Relaxed crystal structures

BaPr2MnS5 (I4/mcm), relaxed in PBE:
{"group": "I4/mcm", "cell": {"a": 7.97, "c": 13.685}, "sites": [["Ba", "4a", 0, 0, 0.25], ["Pr", "8h", 0.1617, 0.6617, 0], ["Mn", "4b", 0, 0.5, 0.25], ["S", "4c", 0, 0, 0], ["S", "16l", 0.1503, 0.6503, 0.365]]}

Ba3TiS5 (I4/mcm), relaxed in PBE:
{"group": "I4/mcm", "cell": {"a": 8.518, "c": 13.923}, "sites": [["Ba", "4a", 0, 0, 0.25], ["Ba", "8h", 0.1634, 0.6634, 0], ["Ti", "4b", 0, 0.5, 0.25], ["S", "4c", 0, 0, 0], ["S", "16l", 0.1481, 0.6481, 0.3481]]}

Ba3InS4Cl (I4/mcm), relaxed in PBE:
{"group": "I4/mcm", "cell": {"a": 8.447, "c": 14.538}, "sites": [["Ba", "4a", 0, 0, 0.25], ["Ba", "8h", 0.1548, 0.6548, 0], ["In", "4b", 0, 0.5, 0.25], ["Cl", "4c", 0, 0, 0], ["S", "16l", 0.1583, 0.6583, 0.3583]]}

Ba3ScS4Cl (I4/mcm), relaxed in PBE:
{"group": "I4/mcm", "cell": {"a": 8.452, "c": 14.471}, "sites": [["Ba", "4a", 0, 0, 0.25], ["Ba", "8h", 0.1551, 0.6551, 0], ["Sc", "4b", 0, 0.5, 0.25], ["Cl", "4c", 0, 0, 0], ["S", "16l", 0.1558, 0.6558, 0.3563]]}

Ba3ScS4Br (I4/mcm), relaxed in PBE:
{"group": "I4/mcm", "cell": {"a": 8.58, "c": 14.374}, "sites": [["Ba", "4a", 0, 0, 0.25], ["Ba", "8h", 0.1529, 0.6529, 0], ["Sc", "4b", 0, 0.5, 0.25], ["Br", "4c", 0, 0, 0], ["S", "16l", 0.1545, 0.6545, 0.3566]]}

KBa2SnS4Cl (I4/mcm), relaxed in PBE:
{"group": "I4/mcm", "cell": {"a": 8.752, "c": 14.223}, "sites": [["K", "4a", 0, 0, 0.25], ["Ba", "8h", 0.1604, 0.6604, 0], ["Sn", "4b", 0, 0.5, 0.25], ["Cl", "4c", 0, 0, 0], ["S", "16l", 0.146, 0.646, 0.3614]]}

K2LiBaCl5 (I4/mcm), relaxed in PBE:
{"group": "I4/mcm", "cell": {"a": 8.233, "c": 14.21}, "sites": [["Ba", "4a", 0, 0, 0.25], ["K", "8h", 0.1537, 0.6537, 0], ["Li", "4b", 0, 0.5, 0.25], ["Cl", "4c", 0, 0, 0], ["Cl", "16l", 0.1584, 0.6584, 0.3473]]}

Rb2LiBaCl5 (I4/mcm), relaxed in PBE:
{"group": "I4/mcm", "cell": {"a": 8.401, "c": 14.593}, "sites": [["Ba", "4a", 0, 0, 0.25], ["Rb", "8h", 0.1515, 0.6515, 0], ["Li", "4b", 0, 0.5, 0.25], ["Cl", "4c", 0, 0, 0], ["Cl", "16l", 0.1589, 0.6589, 0.3425]]}

BaSr2ScSe4Cl (I4/mcm), relaxed in PBE:
{"group": "I4/mcm", "cell": {"a": 8.457, "c": 14.733}, "sites": [["Ba", "4a", 0, 0, 0.25], ["Sr", "8h", 0.1542, 0.6542, 0], ["Sc", "4b", 0, 0.5, 0.25], ["Cl", "4c", 0, 0, 0], ["Se", "16l", 0.1601, 0.6601, 0.3614]]}

Ba3ScSe4Cl (I4/mcm), relaxed in PBE:
{"group": "I4/mcm", "cell": {"a": 8.664, "c": 15.168}, "sites": [["Ba", "4a", 0, 0, 0.25], ["Ba", "8h", 0.1542, 0.6542, 0], ["Sc", "4b", 0, 0.5, 0.25], ["Cl", "4c", 0, 0, 0], ["Se", "16l", 0.1593, 0.6593, 0.3562]]}

Ba3AlSe4F (I4/mcm), relaxed in PBE:
{"group": "I4/mcm", "cell": {"a": 8.312, "c": 15.052}, "sites": [["Ba", "4a", 0, 0, 0.25], ["Ba", "8h", 0.1628, 0.6628, 0], ["Al", "4b", 0, 0.5, 0.25], ["F", "4c", 0, 0, 0], ["Se", "16l", 0.155, 0.655, 0.352]]}

Ba3TiO5 (I4/mcm), relaxed in PBE:
{"group": "I4/mcm", "cell": {"a": 7.372, "c": 11.948}, "sites": [["Ba", "4a", 0, 0, 0.25], ["Ba", "8h", 0.1822, 0.6822, 0], ["Ti", "4b", 0, 0.5, 0.25], ["O", "4c", 0, 0, 0], ["O", "16l", 0.1389, 0.6389, 0.3429]]}

Ba3HfS5 (I4/mcm), relaxed in PBE:
{"group": "I4/mcm", "cell": {"a": 8.529, "c": 14.461}, "sites": [["Ba", "4a", 0, 0, 0.25], ["Ba", "8h", 0.1635, 0.6635, 0], ["Hf", "4b", 0, 0.5, 0.25], ["S", "4c", 0, 0, 0], ["S", "16l", 0.1542, 0.6542, 0.3509]]}
